Relaxed point defects in TaFO2 (P3121)

Each is one defect in a periodic cell, named by the atoms that it adds and removes. Nearby atoms may have rearranged, and its site needn't be the most stable one. Unless it was free, the lattice is the bulk crystal's, which may come from another functional.

Ta in place of one F atom (F17O36Ta19, charge +6), loosely relaxed in r2SCAN:
72
Lattice="8.3339 4.8116 0 0 9.6231 0 0 0 13.4284" pbc="T T T"
Ta 7.329 12.697 0.03
F 6.12 8.948 0.912
F 3.338 4.005 1.137
O 0.649 4.208 1.148
F 0.518 8.913 1.075
O 6.165 4.167 1.229
O 4.654 6.473 1.205
O 3.329 8.875 1.16
O 1.826 1.646 1.259
O 7.455 11.33 1.337
Ta 7.563 9.595 2.101
Ta 4.802 4.863 2.208
Ta 2.05 9.617 2.211
O 7.253 7.835 3.025
F 2.926 5.554 3.241
F 5.843 10.165 3.302
O 4.655 3.216 3.422
O 1.562 8.007 3.367
F 0.357 0.802 3.47
O 3.227 10.28 3.582
O 5.725 5.707 3.688
O 0.128 5.228 3.875
Ta 7.24 6.585 4.338
Ta 4.539 11.34 4.391
Ta 1.854 6.623 4.509
O 0.353 2.887 5.388
O 3.342 7.332 5.412
O 6.211 8.147 5.543
F 2.107 4.815 5.598
F 7.392 4.821 5.595
Ta 7.656 9.616 5.6
O 6.204 11.085 5.644
O 3.338 2.292 5.771
O 0.35 6.747 5.804
Ta 1.86 3.002 6.685
Ta 4.532 7.907 6.799
Ta 7.241 12.655 6.855
O 0.135 4.397 7.325
O 5.725 3.92 7.502
O 3.223 8.966 7.607
F 0.348 8.822 7.726
O 1.563 1.615 7.822
O 4.643 6.412 7.774
F 5.847 9.084 7.869
F 2.928 4.07 7.954
O 7.239 11.406 8.162
Ta 4.802 4.759 8.982
Ta 2.05 9.631 8.983
Ta 7.561 9.646 9.094
O 7.452 7.911 9.851
O 1.824 7.974 9.927
O 4.654 3.149 9.988
O 0.642 5.42 10.045
O 6.166 5.458 9.957
O 3.331 10.367 10.032
F 0.521 0.71 10.118
F 3.337 5.613 10.06
F 6.11 10.289 10.274
Ta 7.327 6.545 11.165
Ta 1.76 6.588 11.198
Ta 4.54 11.394 11.246
O 5.994 7.257 12.213
O 0.436 2.381 12.315
O 3.236 2.451 12.332
F 1.926 4.81 12.306
F 7.405 4.809 12.306
O 0.441 7.243 12.307
O 3.234 7.172 12.292
F 4.587 9.622 12.311
O 5.999 11.982 12.405
Ta 1.758 3.036 13.422
Ta 4.539 7.853 13.377

Ta in place of one F atom (F17O36Ta19, charge +3, atomic moments summing to 0.8 μB), loosely relaxed in r2SCAN:
72
Lattice="8.3339 4.8116 0 0 9.6231 0 0 0 13.4284" pbc="T T T"
Ta 4.567 7.869 0.034
Ta 7.308 12.674 0.039
O 0.512 4.242 0.854
O 3.225 9 0.937
O 6.056 4.215 0.999
F 3.227 4.129 1.09
F 0.387 9.001 1.118
F 5.911 9.008 1.213
O 1.743 1.728 1.338
O 4.535 6.535 1.312
O 7.239 11.336 1.345
Ta 7.658 9.613 2.106
Ta 4.814 4.831 2.233
Ta 2.027 9.606 2.183
O 7.491 7.845 3.022
O 4.703 3.095 3.146
O 1.76 7.909 3.119
O 0.448 5.442 3.443
F 3.151 5.402 3.391
F 0.406 0.654 3.506
O 3.257 10.21 3.501
O 5.924 5.59 3.566
F 6.16 10.006 3.808
Ta 1.713 6.56 4.387
Ta 7.333 6.626 4.355
Ta 4.361 11.431 4.433
O 3.305 7.184 5.357
O 6.131 7.878 5.445
O 6.099 11.877 5.435
O 0.419 2.436 5.547
O 3.226 2.586 5.605
O 0.492 7.367 5.565
F 1.796 4.898 5.704
F 7.289 4.9 5.731
Ta 6.312 9.827 5.891
Ta 4.384 7.806 6.686
Ta 7.321 12.732 6.681
Ta 1.697 3.055 6.764
O 7.189 10.906 7.454
O 4.768 6.323 7.718
O 1.781 1.541 7.827
O 3.193 8.776 7.761
F 6.05 8.787 7.776
O 6.017 3.855 7.861
O 0.466 4.021 7.883
F 3.204 4.026 7.858
F 0.399 8.672 7.899
Ta 4.811 4.803 8.984
Ta 2.033 9.629 9.02
Ta 7.619 9.607 9.097
F 3.205 5.697 9.933
F 5.97 10.51 9.879
F 0.407 0.8 9.977
O 4.511 3.26 10.126
O 6.022 5.593 10.145
O 0.448 5.698 10.148
O 1.773 8.075 10.146
O 7.314 8.064 10.129
O 3.283 10.384 10.118
Ta 4.567 11.395 11.228
Ta 7.316 6.544 11.264
Ta 1.799 6.608 11.289
F 2.016 4.715 12.148
O 0.592 2.267 12.239
F 7.541 4.73 12.213
F 4.83 9.552 12.203
O 6.148 11.933 12.235
O 3.39 7.116 12.256
O 3.367 2.338 12.506
O 6.165 7.207 12.539
O 0.592 7.196 12.564
Ta 1.805 3.014 13.42

Ta in place of one F atom (F17O36Ta19, charge +5, atomic moments summing to 0.8 μB), loosely relaxed in r2SCAN:
72
Lattice="8.3339 4.8116 0 0 9.6231 0 0 0 13.4284" pbc="T T T"
Ta 1.761 3.03 0.002
Ta 7.321 12.685 0.03
F 6.047 8.98 1.004
F 3.322 3.996 1.123
O 0.637 4.223 1.132
F 0.494 8.902 1.098
O 3.295 8.876 1.142
O 6.134 4.16 1.184
O 4.628 6.471 1.199
O 1.803 1.639 1.262
O 7.397 11.321 1.351
Ta 7.576 9.587 2.136
Ta 4.798 4.864 2.209
Ta 2.042 9.609 2.243
O 7.304 7.796 2.981
F 2.952 5.521 3.224
O 1.589 7.968 3.348
O 4.649 3.196 3.379
F 0.403 0.768 3.487
F 5.904 10.039 3.547
O 5.769 5.672 3.646
O 3.261 10.263 3.574
O 0.134 5.251 3.872
Ta 7.259 6.596 4.349
Ta 4.52 11.378 4.431
Ta 1.81 6.57 4.506
O 0.387 2.823 5.392
O 3.321 7.299 5.418
O 6.184 7.95 5.527
F 2.233 4.815 5.6
F 7.39 4.809 5.589
Ta 7.51 9.61 5.597
O 6.181 11.285 5.661
O 3.317 2.331 5.766
O 0.39 6.811 5.799
Ta 1.81 3.056 6.689
Ta 4.514 7.868 6.762
Ta 7.259 12.646 6.836
O 0.142 4.369 7.328
O 5.772 3.956 7.543
O 3.259 8.979 7.621
F 5.91 9.205 7.625
F 0.396 8.854 7.706
O 1.589 1.651 7.838
O 4.634 6.425 7.812
F 2.951 4.095 7.977
O 7.296 11.447 8.203
Ta 4.799 4.757 8.981
Ta 2.039 9.638 8.952
Ta 7.577 9.662 9.056
O 7.394 7.926 9.84
O 1.802 7.982 9.927
O 4.63 3.15 9.993
O 6.132 5.469 10.005
O 3.293 10.371 10.049
F 0.493 0.719 10.094
O 0.635 5.402 10.062
F 3.322 5.621 10.075
F 6.043 10.265 10.183
Ta 1.765 6.593 11.192
Ta 7.319 6.563 11.161
Ta 4.532 11.384 11.232
O 0.451 2.393 12.291
F 1.943 4.81 12.309
F 7.423 4.811 12.307
O 0.454 7.229 12.332
O 3.245 7.19 12.273
O 6.02 7.278 12.258
F 4.611 9.622 12.308
O 3.246 2.433 12.351
O 6.021 11.967 12.363
Ta 4.531 7.864 13.391

Ta in place of one O atom (F18O35Ta19, charge +1), loosely relaxed in r2SCAN:
72
Lattice="8.3339 4.8116 0 0 9.6231 0 0 0 13.4284" pbc="T T T"
Ta 7.322 12.651 0.044
Ta 4.544 7.874 0.069
F 3.343 4.21 0.906
F 6.215 8.859 0.911
F 0.607 8.756 1.045
O 0.636 4.175 1.152
O 6.175 4.165 1.152
O 2.029 1.813 1.312
O 4.661 6.49 1.307
O 7.35 11.282 1.314
O 3.565 8.919 1.464
Ta 4.835 4.811 2.249
Ta 7.637 9.6 2.232
Ta 1.932 9.796 2.315
O 4.392 3.087 3.093
F 5.716 10.06 3.19
F 0.196 0.703 3.258
F 3.107 5.456 3.322
O 1.933 7.94 3.264
O 7.247 7.976 3.271
O 5.869 5.52 3.629
O 0.353 5.572 3.589
Ta 3.883 8.86 3.562
Ta 1.731 6.528 4.5
Ta 7.265 6.588 4.523
Ta 4.481 11.481 4.452
O 3.479 7.422 5.215
O 0.558 2.405 5.396
O 6.17 11.926 5.355
F 4.832 9.586 5.47
F 7.551 4.823 5.62
O 3.291 2.488 5.714
F 2.101 4.918 5.714
O 0.619 7.301 5.753
O 6.141 7.281 5.829
Ta 1.712 3.041 6.716
Ta 7.284 12.637 6.676
Ta 4.53 7.836 6.79
O 0.358 4.088 7.642
O 5.916 4.051 7.619
O 3.156 8.909 7.621
O 4.339 6.36 7.826
O 1.643 1.613 7.882
F 0.32 8.833 7.948
O 7.218 11.236 7.888
F 3.097 3.982 8.007
F 5.841 8.858 7.962
Ta 4.825 4.767 8.936
Ta 2.024 9.634 8.929
Ta 7.612 9.639 8.956
O 4.696 3.184 10.022
O 0.581 5.577 10.018
O 6.117 5.587 9.983
O 1.875 8.026 10.016
O 7.421 8.019 10.038
O 3.339 10.364 10.013
F 0.519 0.775 10.172
F 3.342 5.608 10.206
F 6.069 10.341 10.195
Ta 1.774 6.605 11.198
Ta 7.306 6.578 11.203
Ta 4.552 11.372 11.191
F 1.852 4.798 12.24
O 3.218 2.441 12.269
F 7.415 4.766 12.277
O 0.414 7.197 12.307
O 5.941 7.188 12.312
O 0.425 2.345 12.405
F 4.553 9.618 12.365
O 5.989 11.946 12.385
O 3.155 7.233 12.456
Ta 1.802 3.09 13.414

Ta in place of one O atom (F18O35Ta19, charge +3), loosely relaxed in r2SCAN:
72
Lattice="8.3339 4.8116 0 0 9.6231 0 0 0 13.4284" pbc="T T T"
Ta 4.582 7.852 0.003
F 3.366 4.112 0.948
F 0.7 8.543 1.041
F 6.218 8.786 0.958
O 2.024 1.708 1.172
O 0.656 4.1 1.221
O 6.197 4.122 1.17
O 7.304 11.208 1.238
O 4.64 6.476 1.254
O 3.605 8.94 1.561
Ta 1.844 9.733 2.11
Ta 4.855 4.814 2.244
Ta 7.645 9.587 2.23
O 4.422 3.137 3.201
F 5.577 10.06 3.153
F 0.411 0.812 3.266
F 3.131 5.547 3.304
O 7.219 8.027 3.348
O 1.927 8.071 3.384
O 5.948 5.546 3.571
O 0.351 5.659 3.563
Ta 3.866 8.872 3.578
Ta 1.723 6.529 4.54
Ta 7.272 6.598 4.569
Ta 4.533 11.539 4.565
O 3.508 7.485 5.186
O 0.57 2.401 5.438
O 6.228 11.908 5.385
F 4.887 9.566 5.46
F 7.596 4.794 5.556
F 2.128 4.907 5.664
O 3.314 2.468 5.788
O 0.655 7.276 5.828
O 6.135 7.234 5.864
Ta 7.301 12.663 6.734
Ta 1.686 3.063 6.769
Ta 4.537 7.853 6.824
O 0.343 4.145 7.622
O 5.906 4.097 7.582
O 3.128 8.939 7.569
O 1.625 1.655 7.948
O 4.322 6.392 7.869
F 0.295 8.908 7.929
F 5.828 8.905 7.931
F 3.073 4.04 7.987
O 7.222 11.285 7.962
Ta 4.808 4.762 8.934
Ta 2.008 9.618 8.91
Ta 7.606 9.646 8.979
O 4.662 3.109 9.914
O 1.836 7.969 9.924
O 6.112 5.506 10.017
O 7.398 7.957 9.965
O 3.33 10.272 10.028
O 0.581 5.5 10.067
F 0.524 0.729 10.217
F 3.34 5.567 10.248
F 6.053 10.277 10.226
Ta 4.507 11.347 11.13
Ta 1.764 6.618 11.177
Ta 7.314 6.553 11.16
O 3.175 2.48 12.179
O 0.378 7.224 12.248
F 1.86 4.877 12.344
O 5.93 7.196 12.265
O 5.936 11.962 12.324
O 0.403 2.424 12.361
F 7.451 4.8 12.361
O 3.136 7.305 12.422
F 4.527 9.676 12.459
Ta 1.798 3.124 13.347
Ta 7.253 12.601 13.407

Ta in place of one O atom (F18O35Ta19, charge +5), loosely relaxed in r2SCAN:
72
Lattice="8.3339 4.8116 0 0 9.6231 0 0 0 13.4284" pbc="T T T"
Ta 4.585 7.853 0.015
Ta 7.213 12.642 0.025
F 3.363 4.329 0.908
F 6.195 8.927 0.887
O 6.069 4.311 1.016
O 0.67 4.314 1.058
F 0.524 8.804 1.13
O 3.466 9.093 1.324
O 1.985 1.898 1.437
O 7.209 11.351 1.391
O 4.549 6.965 1.854
Ta 7.649 9.616 2.136
Ta 1.885 9.808 2.088
Ta 4.843 4.86 2.287
O 4.588 3.116 3.1
O 2.08 7.893 3.176
O 7.324 7.966 3.159
F 5.417 9.92 3.151
Ta 3.955 8.357 3.32
F 3.081 5.329 3.352
F 0.584 0.676 3.5
O 6.041 5.498 3.554
O 0.304 5.617 3.565
Ta 1.662 6.454 4.532
Ta 7.338 6.648 4.516
Ta 4.633 11.545 4.504
O 3.552 7.287 5.049
F 4.306 9.569 5.156
O 0.572 2.492 5.434
O 6.179 11.978 5.38
O 3.34 2.542 5.603
O 6.107 7.494 5.599
F 7.476 4.925 5.711
O 0.63 7.407 5.689
F 2.031 4.969 5.77
Ta 1.744 3.03 6.778
Ta 4.532 7.802 6.75
Ta 7.332 12.704 6.788
O 3.125 8.752 7.632
O 4.47 6.296 7.713
O 1.745 1.526 7.81
O 0.41 3.979 7.791
O 5.941 3.97 7.751
F 5.839 8.864 7.823
O 7.329 11.19 7.818
F 3.154 3.976 7.952
F 0.33 8.822 7.987
Ta 2.044 9.585 8.946
Ta 4.802 4.788 9.004
Ta 7.608 9.621 9.005
O 3.353 10.328 9.999
F 0.523 0.861 10.133
O 4.552 3.235 10.12
O 0.518 5.601 10.088
O 6.098 5.578 10.053
F 3.299 5.717 10.104
O 1.812 8.071 10.149
F 6.017 10.403 10.094
O 7.312 8.047 10.161
Ta 7.334 6.542 11.23
Ta 4.52 11.352 11.165
Ta 1.725 6.605 11.258
F 1.958 4.707 12.131
F 7.515 4.712 12.258
F 4.581 9.47 12.308
O 3.224 2.282 12.391
O 5.98 11.863 12.36
O 0.45 2.352 12.456
O 5.966 7 12.502
O 0.426 7.153 12.458
O 3.191 7.081 12.561
Ta 1.835 3.144 13.37

Ta in place of one O atom (F18O35Ta19, charge +2, atomic moments summing to 0.7 μB), loosely relaxed in r2SCAN:
72
Lattice="8.3339 4.8116 0 0 9.6231 0 0 0 13.4284" pbc="T T T"
Ta 4.557 7.868 0.044
Ta 7.293 12.63 0.021
F 3.348 4.193 0.916
F 6.207 8.853 0.928
F 0.64 8.711 1.02
O 6.187 4.166 1.149
O 0.635 4.158 1.166
O 2.021 1.788 1.291
O 4.654 6.506 1.306
O 7.329 11.268 1.303
O 3.595 8.95 1.508
Ta 4.845 4.819 2.243
Ta 7.636 9.598 2.235
Ta 1.898 9.767 2.232
O 4.417 3.099 3.107
F 5.687 10.066 3.205
F 0.287 0.724 3.279
F 3.121 5.476 3.322
O 1.923 7.957 3.268
O 7.236 7.976 3.279
O 5.902 5.518 3.611
O 0.352 5.584 3.588
Ta 3.874 8.866 3.581
Ta 1.731 6.53 4.506
Ta 7.264 6.593 4.538
Ta 4.519 11.52 4.486
O 3.488 7.441 5.201
O 0.56 2.411 5.407
O 6.205 11.922 5.359
F 4.807 9.594 5.481
F 7.563 4.825 5.613
O 3.298 2.491 5.708
F 2.102 4.919 5.7
O 0.635 7.307 5.764
O 6.135 7.287 5.824
Ta 1.702 3.048 6.729
Ta 7.299 12.647 6.698
Ta 4.529 7.838 6.804
O 0.359 4.094 7.648
O 5.92 4.057 7.618
O 3.145 8.901 7.618
O 4.335 6.356 7.825
O 1.645 1.613 7.88
F 0.318 8.843 7.948
O 7.224 11.241 7.898
F 3.099 3.985 7.989
F 5.839 8.861 7.954
Ta 4.821 4.764 8.939
Ta 2.016 9.629 8.928
Ta 7.608 9.64 8.965
O 4.675 3.164 9.999
O 0.574 5.561 10.03
O 6.109 5.567 9.996
O 1.857 8.015 10.006
O 7.411 8.003 10.028
O 3.329 10.343 10.018
F 0.514 0.77 10.174
F 3.334 5.6 10.208
F 6.056 10.323 10.196
Ta 1.767 6.606 11.195
Ta 7.309 6.57 11.196
Ta 4.533 11.363 11.173
O 3.206 2.44 12.258
F 1.853 4.807 12.259
F 7.423 4.767 12.288
O 0.406 7.194 12.303
O 5.946 7.195 12.313
O 0.424 2.355 12.397
F 4.539 9.631 12.387
O 5.972 11.943 12.368
O 3.152 7.247 12.45
Ta 1.799 3.101 13.397

Ta in place of one O atom (F18O35Ta19, charge +4, atomic moments summing to 0.8 μB), loosely relaxed in r2SCAN:
72
Lattice="8.3339 4.8116 0 0 9.6231 0 0 0 13.4284" pbc="T T T"
F 3.365 4.113 0.951
F 6.202 8.808 0.972
F 0.698 8.615 1.068
O 2.059 1.689 1.171
O 0.664 4.058 1.241
O 6.189 4.117 1.165
O 7.321 11.208 1.23
O 4.646 6.494 1.251
O 3.59 8.914 1.58
Ta 1.873 9.749 2.104
Ta 4.858 4.838 2.229
Ta 7.65 9.58 2.206
F 5.465 10.105 3.149
O 4.415 3.165 3.214
F 0.46 0.831 3.271
F 3.128 5.569 3.287
O 1.99 8.111 3.435
O 7.162 8.073 3.372
O 5.961 5.571 3.55
O 0.352 5.684 3.541
Ta 3.897 8.747 3.598
Ta 4.556 11.561 4.549
Ta 1.703 6.498 4.556
Ta 7.272 6.615 4.576
O 3.532 7.431 5.184
O 0.574 2.413 5.431
F 4.821 9.548 5.388
O 6.191 11.964 5.379
F 7.581 4.808 5.552
F 2.128 4.909 5.663
O 3.316 2.462 5.761
O 0.635 7.275 5.816
O 6.135 7.247 5.868
Ta 1.693 3.052 6.775
Ta 4.534 7.831 6.85
Ta 7.3 12.689 6.76
O 0.356 4.139 7.63
O 5.91 4.102 7.607
O 3.122 8.922 7.561
O 1.632 1.642 7.941
O 4.315 6.382 7.894
F 0.291 8.915 7.921
F 5.823 8.911 7.913
O 7.223 11.281 7.941
F 3.086 4.029 7.97
Ta 2.013 9.611 8.911
Ta 4.798 4.754 8.962
Ta 7.609 9.639 8.978
O 4.654 3.096 9.921
O 1.823 7.964 9.919
O 6.104 5.5 10.039
O 7.406 7.949 9.961
O 3.336 10.253 10.029
O 0.566 5.506 10.076
F 0.526 0.721 10.211
F 6.05 10.265 10.219
F 3.32 5.543 10.251
Ta 4.514 11.329 11.125
Ta 7.328 6.544 11.152
Ta 1.758 6.622 11.175
O 3.183 2.466 12.184
O 0.401 7.244 12.273
O 5.952 7.204 12.267
O 5.944 11.949 12.316
O 0.42 2.411 12.366
F 7.452 4.8 12.368
F 1.844 4.875 12.354
O 3.154 7.29 12.402
F 4.52 9.677 12.476
Ta 1.813 3.132 13.325
Ta 4.594 7.851 13.402
Ta 7.246 12.604 13.396

Ta in place of one O atom (F18O35Ta19, charge +6, atomic moments summing to 0.7 μB), loosely relaxed in r2SCAN:
72
Lattice="8.3339 4.8116 0 0 9.6231 0 0 0 13.4284" pbc="T T T"
F 3.369 4.26 0.944
F 6.19 8.938 0.91
O 6.061 4.26 1.028
F 0.5 8.859 1.025
O 0.706 4.302 1.067
O 1.902 1.796 1.354
O 7.233 11.337 1.364
O 3.512 9.116 1.46
O 4.577 6.943 1.863
Ta 1.817 9.739 2.039
Ta 7.68 9.613 2.125
Ta 4.847 4.78 2.313
O 4.588 3.048 3.13
O 7.352 7.943 3.121
O 2.126 7.95 3.212
F 5.395 9.858 3.241
F 3.086 5.347 3.339
Ta 4.064 8.226 3.318
F 0.677 0.646 3.532
O 6.051 5.482 3.554
O 0.309 5.646 3.559
Ta 1.655 6.463 4.55
Ta 7.335 6.666 4.519
Ta 4.671 11.55 4.602
O 3.584 7.246 5.031
F 4.113 9.637 5.152
O 0.571 2.495 5.436
O 6.233 11.986 5.408
O 6.065 7.598 5.485
O 3.384 2.606 5.666
F 7.463 4.967 5.726
O 0.649 7.434 5.707
F 2.017 4.983 5.769
Ta 1.737 3.045 6.79
Ta 4.53 7.828 6.752
Ta 7.354 12.734 6.826
O 3.102 8.739 7.61
O 5.925 3.972 7.747
O 4.511 6.318 7.699
O 1.759 1.543 7.826
O 0.397 3.991 7.786
F 5.843 8.888 7.781
O 7.354 11.221 7.852
F 3.118 4.034 7.967
F 0.316 8.879 8.005
Ta 2.043 9.585 8.94
Ta 4.787 4.796 8.995
Ta 7.615 9.633 9.016
O 6.094 5.568 10.044
O 3.372 10.29 9.986
F 0.531 0.862 10.143
O 4.529 3.235 10.098
O 0.533 5.579 10.108
F 3.313 5.752 10.111
O 7.294 8.039 10.136
O 1.796 8.07 10.137
F 6.009 10.391 10.083
Ta 4.504 11.35 11.131
Ta 7.333 6.535 11.197
Ta 1.732 6.613 11.256
F 1.991 4.723 12.146
F 7.469 4.704 12.251
F 4.545 9.481 12.345
O 5.963 11.81 12.333
O 3.213 2.274 12.369
O 0.432 2.381 12.421
O 0.416 7.155 12.443
O 5.956 7.003 12.491
O 3.176 7.115 12.591
Ta 1.83 3.137 13.335
Ta 4.61 7.858 13.426
Ta 7.18 12.61 13.407

F in place of one O atom (F37O71Ta36, charge +1), loosely relaxed in r2SCAN:
144
Lattice="11.1118 0 -6.7142 -5.5559 9.6231 -6.7142 5.5559 9.6231 6.7142" pbc="T T T"
F 5.955 8.926 -12.312
Ta 2.047 9.625 -11.2
O 7.375 8.027 -10.144
F 6.007 10.361 -10.056
O 3.262 10.314 -9.983
Ta 7.324 6.592 -8.937
Ta 4.527 11.393 -8.944
F 7.491 4.818 -7.86
O 3.323 7.177 -7.938
O 8.889 7.166 -7.928
O 6.095 11.993 -7.936
F -0.825 9.63 -7.815
F 4.732 9.624 -7.84
F 7.506 14.433 -7.842
O 8.879 2.46 -7.729
O 0.548 7.26 -7.731
O 6.106 7.271 -7.724
O 3.316 12.072 -7.727
O 8.882 12.056 -7.741
Ta 10.038 17.452 -6.773
Ta 7.301 3.044 -6.718
Ta -0.991 7.846 -6.731
Ta 4.533 7.861 -6.71
Ta 10.1 7.858 -6.701
Ta 1.752 12.681 -6.71
Ta 7.31 12.673 -6.715
O 6.011 4.111 -5.707
O 11.562 4.097 -5.705
O -2.331 8.922 -5.692
O 3.237 8.93 -5.698
O 8.802 8.929 -5.702
O 0.461 13.739 -5.691
O 6.026 13.734 -5.695
O 11.597 13.748 -5.688
O 8.788 18.535 -5.723
F 3.188 4.108 -5.593
F 8.73 4.119 -5.615
F 0.401 8.917 -5.589
F 5.966 8.916 -5.599
F 11.52 8.968 -5.633
F 3.194 13.726 -5.595
F 8.771 13.709 -5.616
O 7.325 1.66 -5.489
O -0.989 6.475 -5.483
O 4.545 6.474 -5.488
O 10.114 6.473 -5.488
O -3.738 11.297 -5.455
O 1.756 11.288 -5.482
O 7.32 11.282 -5.494
O 4.554 16.096 -5.491
O 10.081 16.087 -5.52
Ta -3.616 9.577 -4.583
Ta 4.819 4.817 -4.475
Ta 10.349 4.793 -4.491
Ta 2.039 9.634 -4.481
Ta 7.595 9.628 -4.48
Ta -0.741 14.44 -4.467
Ta 4.819 14.443 -4.479
Ta 10.378 14.451 -4.479
Ta -0.704 4.833 -4.446
O 10.081 3.149 -3.474
O 4.551 3.158 -3.467
O 1.771 7.982 -3.456
O 7.324 7.98 -3.461
O 12.851 7.958 -3.49
O -1.005 12.757 -3.467
O 4.549 12.788 -3.46
O 10.114 12.81 -3.453
O 7.328 17.595 -3.465
F -2.359 5.549 -3.366
F 8.735 5.53 -3.369
F 0.355 10.322 -3.368
F 5.958 10.343 -3.361
F 11.518 10.348 -3.369
F 3.192 15.162 -3.353
F 8.74 15.154 -3.37
F 5.984 0.714 -3.348
F 3.196 5.534 -3.349
O 6.016 5.523 -3.252
F -2.348 10.347 -3.253
O 8.786 10.348 -3.257
O 11.571 15.209 -3.279
O 0.487 5.52 -3.224
O 11.539 5.497 -3.249
O 3.216 10.349 -3.243
O 0.452 15.132 -3.223
O 6.014 15.148 -3.25
Ta 12.824 6.558 -2.269
Ta 4.544 1.772 -2.243
Ta 1.781 6.604 -2.223
Ta 7.314 6.586 -2.239
Ta 4.542 11.396 -2.241
Ta 10.084 11.401 -2.242
Ta -0.906 11.451 -2.162
Ta 1.754 16.21 -2.239
Ta 7.324 16.201 -2.25
O 14.425 7.137 -1.276
O 0.549 2.337 -1.195
O 6.1 2.37 -1.219
O 3.345 7.169 -1.211
O 8.882 7.175 -1.225
F -0.878 9.624 -1.187
O 6.098 11.992 -1.217
O 11.655 11.979 -1.227
O 0.573 12.06 -1.213
O 3.322 16.812 -1.215
F 1.954 4.812 -1.101
F 7.509 4.819 -1.116
F 4.728 9.626 -1.117
F 10.282 9.632 -1.125
F 7.508 14.442 -1.119
F 1.979 14.46 -1.099
O 3.323 2.454 -1.023
O 0.563 7.288 -1.004
O 6.11 7.272 -1.008
O 11.657 7.268 -1.024
O 3.334 12.086 -1.005
O 8.877 12.085 -1.015
O 0.551 16.912 -1.008
Ta 1.767 3.059 -0.007
Ta 4.552 7.864 0.014
Ta 10.09 7.864 -0.003
Ta 7.315 12.674 0.004
Ta 1.827 12.71 0.057
O 3.238 8.919 1.02
O 8.794 8.922 1.013
O 6.025 13.739 1.03
F 3.199 4.099 1.12
F 5.969 8.924 1.127
F 11.528 8.914 1.115
F 3.206 13.743 1.134
O 4.568 6.474 1.246
O 1.796 11.299 1.235
O 7.332 11.284 1.229
Ta 2.041 9.618 2.248
Ta 7.602 9.632 2.24
O 7.323 7.971 3.249
F 3.167 5.508 3.341
O 4.554 12.794 3.265
F 5.973 10.349 3.364
O 3.237 10.325 3.473
O 8.807 10.321 3.466
Ta 4.533 11.397 4.477
F 4.726 9.619 5.599
